Relaxed structures: Ba3Pt7B2

In Ba3Pt7B2, one B atom in 6 was replaced by C or Ga. All runs used one cell of 36 atoms, in which the atoms and the lattice relaxed.

Ba3Pt7B2 (C2/m), relaxed in HSE06:
{"group": "C2/m", "cell": {"a": 9.841, "b": 5.69, "c": 8.54, "beta": 112.59}, "sites": [["B", "4i", 0.1704, 0.5, 0.0101], ["Ba", "2a", 0, 0, 0], ["Ba", "4i", 0.1435, 0, 0.4303], ["Pt", "2d", 0, 0.5, 0.5], ["Pt", "4i", 0.0605, 0.5, 0.1878], ["Pt", "8j", 0.1865, 0.253, 0.8121]]}

Ba3Pt7B2 (C2/m), relaxed in HSE12:
{"group": "C2/m", "cell": {"a": 9.831, "b": 5.685, "c": 8.543, "beta": 112.56}, "sites": [["B", "4i", 0.1704, 0.5, 0.01], ["Ba", "2a", 0, 0, 0], ["Ba", "4i", 0.1434, 0, 0.43], ["Pt", "2d", 0, 0.5, 0.5], ["Pt", "4i", 0.0606, 0.5, 0.1874], ["Pt", "8j", 0.1866, 0.2528, 0.8125]]}

C substituting for B in Ba3Pt7B2 (C2/m), 1 in 6, relaxed in r2SCAN:
36
Lattice="-2.889 -1.668 -7.8729 8.6859 5.0148 -0.0092 8.637 -4.9301 -0.0046" pbc="T T T"
Ba 5.711 3.297 -7.857
Ba 8.773 -1.675 -7.841
Ba 2.887 -1.509 -7.836
B -0.038 -0.022 -7.684
B 5.798 0.033 -7.681
B 11.564 0.074 -7.686
Pt 4.336 -4.08 -6.352
Pt 7.165 -4.105 -6.356
Pt -0.022 -1.687 -6.352
Pt 5.795 -1.654 -6.351
Pt 7.271 0.865 -6.356
Pt 10.102 0.916 -6.355
Pt 11.56 -1.64 -6.281
Pt 1.493 0.862 -6.282
Pt 4.311 0.887 -6.277
Ba 5.821 3.361 -4.502
Ba 2.892 -1.655 -4.432
Ba 8.65 -1.598 -4.436
Pt 5.768 -3.198 -3.916
Pt 2.835 1.637 -3.942
Pt 8.751 1.665 -3.921
Ba 0.006 0.004 -3.404
Ba 11.575 0.031 -3.393
Ba 5.766 0.064 -3.389
Pt 14.478 0.314 -1.564
Pt 4.059 2.343 -1.564
Pt 7.462 2.437 -1.56
C 5.72 3.303 -1.566
Pt 10.002 -2.514 -1.443
Pt 4.366 -2.387 -1.424
Pt 7.168 -2.348 -1.431
Pt 2.775 -0.027 -1.438
Pt 8.753 0.045 -1.428
Pt 10.188 2.451 -1.435
B 8.642 -1.603 -0.011
B 11.57 3.355 -0.016

C substituting for B in Ba3Pt7B2 (C2/m), 1 in 6, relaxed in PBEsol:
36
Lattice="-2.8719 -1.6581 -7.756 8.6319 4.9836 -0.0078 8.5653 -4.8683 -0.0039" pbc="T T T"
B 5.703 -3.225 -7.759
B 8.623 1.683 -7.763
Ba 8.695 -1.637 -7.727
Ba 2.863 -1.503 -7.723
Ba 5.701 3.291 -7.722
B -0.049 -0.028 -7.582
B 5.766 0.046 -7.579
B 11.488 0.103 -7.583
Pt 7.103 -4.052 -6.238
Pt 4.3 -4.03 -6.231
Pt -0.024 -1.675 -6.234
Pt 5.751 -1.626 -6.238
Pt 11.473 -1.609 -6.207
Pt 1.483 0.856 -6.215
Pt 4.276 0.888 -6.203
Pt 7.225 0.871 -6.235
Pt 10.032 0.926 -6.242
Ba 2.867 -1.628 -4.373
Ba 8.589 -1.571 -4.377
Ba 5.78 3.337 -4.418
Pt 2.812 1.623 -3.895
Pt 8.687 1.666 -3.852
Pt 5.72 -3.162 -3.848
Ba 0.005 0.003 -3.354
Ba 11.491 0.048 -3.345
Ba 5.72 0.075 -3.341
Pt 14.397 0.325 -1.527
Pt 4.018 2.32 -1.546
Pt 7.413 2.454 -1.523
C 5.661 3.268 -1.507
Pt 9.918 -2.472 -1.44
Pt 4.336 -2.368 -1.422
Pt 7.112 -2.311 -1.424
Pt 2.751 -0.027 -1.436
Pt 8.682 0.07 -1.425
Pt 10.12 2.446 -1.428

C substituting for B in Ba3Pt7B2 (C2/m), 1 in 6, relaxed in HSE06:
36
Lattice="-2.8992 -1.6738 -7.8468 8.7278 5.039 -0.0148 8.6189 -4.8503 -0.0074" pbc="T T T"
Ba 8.78 -1.611 -7.823
Ba 2.886 -1.48 -7.816
Ba 5.784 3.339 -7.814
B -0.051 -0.029 -7.68
B 5.821 0.08 -7.68
B 11.599 0.151 -7.687
Pt 4.326 -4.023 -6.333
Pt 7.166 -4.032 -6.338
Pt -0.018 -1.667 -6.331
Pt 5.803 -1.599 -6.336
Pt 11.579 -1.55 -6.299
Pt 1.506 0.87 -6.295
Pt 4.338 0.913 -6.291
Pt 7.298 0.907 -6.34
Pt 10.136 0.974 -6.344
Ba 5.865 3.386 -4.489
Ba 2.894 -1.624 -4.42
Ba 8.659 -1.532 -4.428
Pt 2.845 1.642 -3.952
Pt 5.759 -3.146 -3.893
Pt 8.774 1.71 -3.901
Ba 0.014 0.008 -3.394
Ba 5.767 0.097 -3.381
Ba 11.586 0.096 -3.388
Pt 4.037 2.331 -1.565
C 5.673 3.275 -1.571
Pt 14.563 0.343 -1.538
Pt 7.469 2.551 -1.531
Pt 4.363 -2.386 -1.41
Pt 9.977 -2.432 -1.436
Pt 7.161 -2.296 -1.409
Pt 2.773 -0.033 -1.428
Pt 8.734 0.122 -1.417
Pt 10.211 2.5 -1.416
B 8.632 -1.528 -0.012
B 11.612 3.389 -0.02

C substituting for B in Ba3Pt7B2 (C2/m), 1 in 6, relaxed in HSE12:
36
Lattice="-2.8995 -1.674 -7.8458 8.7335 5.0423 -0.0171 8.6122 -4.8322 -0.0085" pbc="T T T"
Ba 8.78 -1.597 -7.824
Ba 2.886 -1.472 -7.816
Ba 5.796 3.346 -7.811
B -0.052 -0.03 -7.684
B 5.825 0.09 -7.686
B 11.602 0.167 -7.695
Pt 4.323 -4.01 -6.335
Pt 7.167 -4.016 -6.339
Pt -0.016 -1.66 -6.331
Pt 5.804 -1.586 -6.339
Pt 11.58 -1.528 -6.305
Pt 1.511 0.872 -6.301
Pt 4.345 0.919 -6.297
Pt 7.301 0.916 -6.344
Pt 10.141 0.987 -6.347
Ba 5.873 3.391 -4.493
Ba 2.894 -1.617 -4.421
Ba 8.659 -1.517 -4.43
Pt 2.846 1.643 -3.955
Pt 5.755 -3.132 -3.892
Pt 8.777 1.718 -3.9
Ba 0.015 0.009 -3.392
Ba 5.767 0.104 -3.38
Ba 11.586 0.11 -3.388
Pt 4.031 2.327 -1.565
C 5.661 3.268 -1.58
Pt 14.576 0.347 -1.535
Pt 7.467 2.575 -1.527
Pt 4.359 -2.385 -1.406
Pt 9.967 -2.415 -1.434
Pt 7.157 -2.285 -1.404
Pt 2.771 -0.035 -1.426
Pt 8.727 0.136 -1.415
Pt 10.212 2.509 -1.413
B 8.626 -1.513 -0.014
B 11.616 3.395 -0.022

Ga substituting for B in Ba3Pt7B2 (C2/m), 1 in 6, relaxed in r2SCAN:
36
Lattice="-2.8685 -1.6561 -7.9925 8.5902 4.9595 0.0074 8.5951 -4.9681 0.0037" pbc="T T T"
Ba 8.621 -1.68 -7.98
Ba 2.861 -1.621 -7.984
B -0.02 -0.011 -7.895
B 5.725 -0.005 -7.89
B 11.454 -0.007 -7.886
Pt 4.313 -4.114 -6.505
Pt 7.126 -4.136 -6.502
Pt -0.013 -1.688 -6.506
Pt 5.736 -1.69 -6.504
Pt 7.189 0.824 -6.501
Pt 10 0.845 -6.5
Pt 11.452 -1.585 -6.287
Pt 1.358 0.784 -6.302
Pt 4.358 0.782 -6.291
Ba 5.745 3.317 -4.558
Ba 2.86 -1.682 -4.539
Ba 8.569 -1.65 -4.536
Pt 5.723 -3.276 -4.048
Pt 2.825 1.631 -3.985
Pt 8.619 1.626 -4.045
Ba -0.001 -0.001 -3.424
Ba 5.735 -0.024 -3.418
Ba 11.442 0.01 -3.414
Pt 14.321 0.148 -1.682
Pt 4.161 2.402 -1.667
Pt 7.294 2.4 -1.686
Pt 4.321 -2.466 -1.488
Pt 7.143 -2.465 -1.488
Pt 10.017 -2.516 -1.486
Pt 2.834 0.005 -1.49
Pt 8.62 0.007 -1.485
Pt 10.032 2.451 -1.485
B 2.871 -1.655 -0.083
B 8.597 -1.654 -0.08
Ga 5.736 3.311 -0.058
Ba 8.561 4.942 0.008

Ga substituting for B in Ba3Pt7B2 (C2/m), 1 in 6, relaxed in PBEsol:
36
Lattice="-2.838 -1.6385 -7.9013 8.5001 4.9075 0.0068 8.5035 -4.9134 0.0034" pbc="T T T"
Ba 8.529 -1.66 -7.889
Ba 2.83 -1.604 -7.892
B -0.003 -0.002 -7.822
B 5.647 0.008 -7.821
B 11.333 -0.027 -7.817
Pt 4.266 -4.071 -6.422
Pt 7.051 -4.088 -6.416
Pt -0.011 -1.671 -6.419
Pt 5.674 -1.667 -6.422
Pt 7.111 0.817 -6.418
Pt 9.897 0.834 -6.419
Pt 11.33 -1.565 -6.176
Pt 1.341 0.774 -6.198
Pt 4.313 0.774 -6.18
Ba 2.83 -1.668 -4.489
Ba 8.475 -1.628 -4.485
Ba 5.688 3.284 -4.517
Pt 5.664 -3.232 -4.002
Pt 8.536 1.608 -3.998
Pt 2.786 1.609 -3.929
Ba -0.003 -0.002 -3.381
Ba 5.676 -0.021 -3.375
Ba 11.323 0.013 -3.371
Pt 14.168 0.127 -1.684
Pt 4.141 2.391 -1.667
Pt 7.197 2.385 -1.687
Pt 9.918 -2.485 -1.484
Pt 4.276 -2.444 -1.493
Pt 7.064 -2.444 -1.491
Pt 2.81 0.011 -1.487
Pt 8.524 0.012 -1.49
Pt 9.919 2.426 -1.488
B 2.84 -1.64 -0.078
B 8.503 -1.634 -0.075
Ga 5.679 3.279 -0.027
Ba 8.473 4.892 0.007

Ga substituting for B in Ba3Pt7B2 (C2/m), 1 in 6, relaxed in HSE06:
36
Lattice="-2.8615 -1.6521 -7.9875 8.5645 4.9447 0.0096 8.5706 -4.9553 0.0048" pbc="T T T"
Ba 8.596 -1.678 -7.973
Ba 2.851 -1.616 -7.978
B -0.024 -0.014 -7.896
B 5.708 -0.006 -7.89
B 11.42 -0.009 -7.885
Pt 4.297 -4.104 -6.509
Pt 7.106 -4.129 -6.505
Pt -0.017 -1.682 -6.51
Pt 5.721 -1.683 -6.51
Pt 7.165 0.817 -6.504
Pt 9.973 0.841 -6.505
Pt 11.417 -1.577 -6.282
Pt 1.346 0.777 -6.299
Pt 4.349 0.775 -6.287
Ba 5.727 3.307 -4.561
Ba 2.85 -1.678 -4.539
Ba 8.543 -1.648 -4.535
Pt 5.705 -3.265 -4.045
Pt 2.814 1.625 -3.979
Pt 8.596 1.618 -4.04
Ba -0.001 0 -3.417
Ba 5.717 -0.025 -3.411
Ba 11.408 0.009 -3.406
Pt 14.279 0.136 -1.678
Pt 4.156 2.399 -1.661
Pt 7.263 2.398 -1.683
Pt 4.307 -2.461 -1.478
Pt 7.124 -2.46 -1.476
Pt 9.987 -2.508 -1.472
Pt 2.828 0.003 -1.477
Pt 8.593 0.006 -1.473
Pt 10.002 2.444 -1.471
B 2.864 -1.651 -0.079
B 8.573 -1.649 -0.074
Ga 5.719 3.302 -0.046
Ba 8.533 4.927 0.009

Ga substituting for B in Ba3Pt7B2 (C2/m), 1 in 6, relaxed in HSE12:
36
Lattice="-2.8591 -1.6507 -7.9892 8.5567 4.9402 0.01 8.5635 -4.9519 0.005" pbc="T T T"
Ba 8.589 -1.677 -7.975
Ba 2.849 -1.615 -7.98
B -0.027 -0.015 -7.897
B 5.705 -0.007 -7.89
B 11.41 -0.007 -7.885
Pt 4.292 -4.101 -6.513
Pt 7.1 -4.128 -6.509
Pt -0.018 -1.679 -6.514
Pt 5.716 -1.681 -6.514
Pt 7.158 0.815 -6.508
Pt 9.965 0.839 -6.509
Pt 11.406 -1.577 -6.288
Pt 1.344 0.776 -6.305
Pt 4.344 0.774 -6.293
Ba 5.722 3.304 -4.564
Ba 2.847 -1.677 -4.542
Ba 8.535 -1.648 -4.537
Pt 5.699 -3.263 -4.045
Pt 2.813 1.624 -3.981
Pt 8.587 1.615 -4.04
Ba 0 0 -3.416
Ba 5.712 -0.026 -3.41
Ba 11.397 0.008 -3.405
Pt 14.266 0.132 -1.675
Pt 4.153 2.398 -1.659
Pt 7.254 2.397 -1.68
Pt 4.303 -2.46 -1.474
Pt 7.119 -2.458 -1.472
Pt 9.978 -2.505 -1.468
Pt 2.826 0.002 -1.473
Pt 8.585 0.005 -1.469
Pt 9.994 2.442 -1.467
B 2.862 -1.65 -0.078
B 8.566 -1.648 -0.073
Ga 5.713 3.298 -0.046
Ba 8.525 4.922 0.008
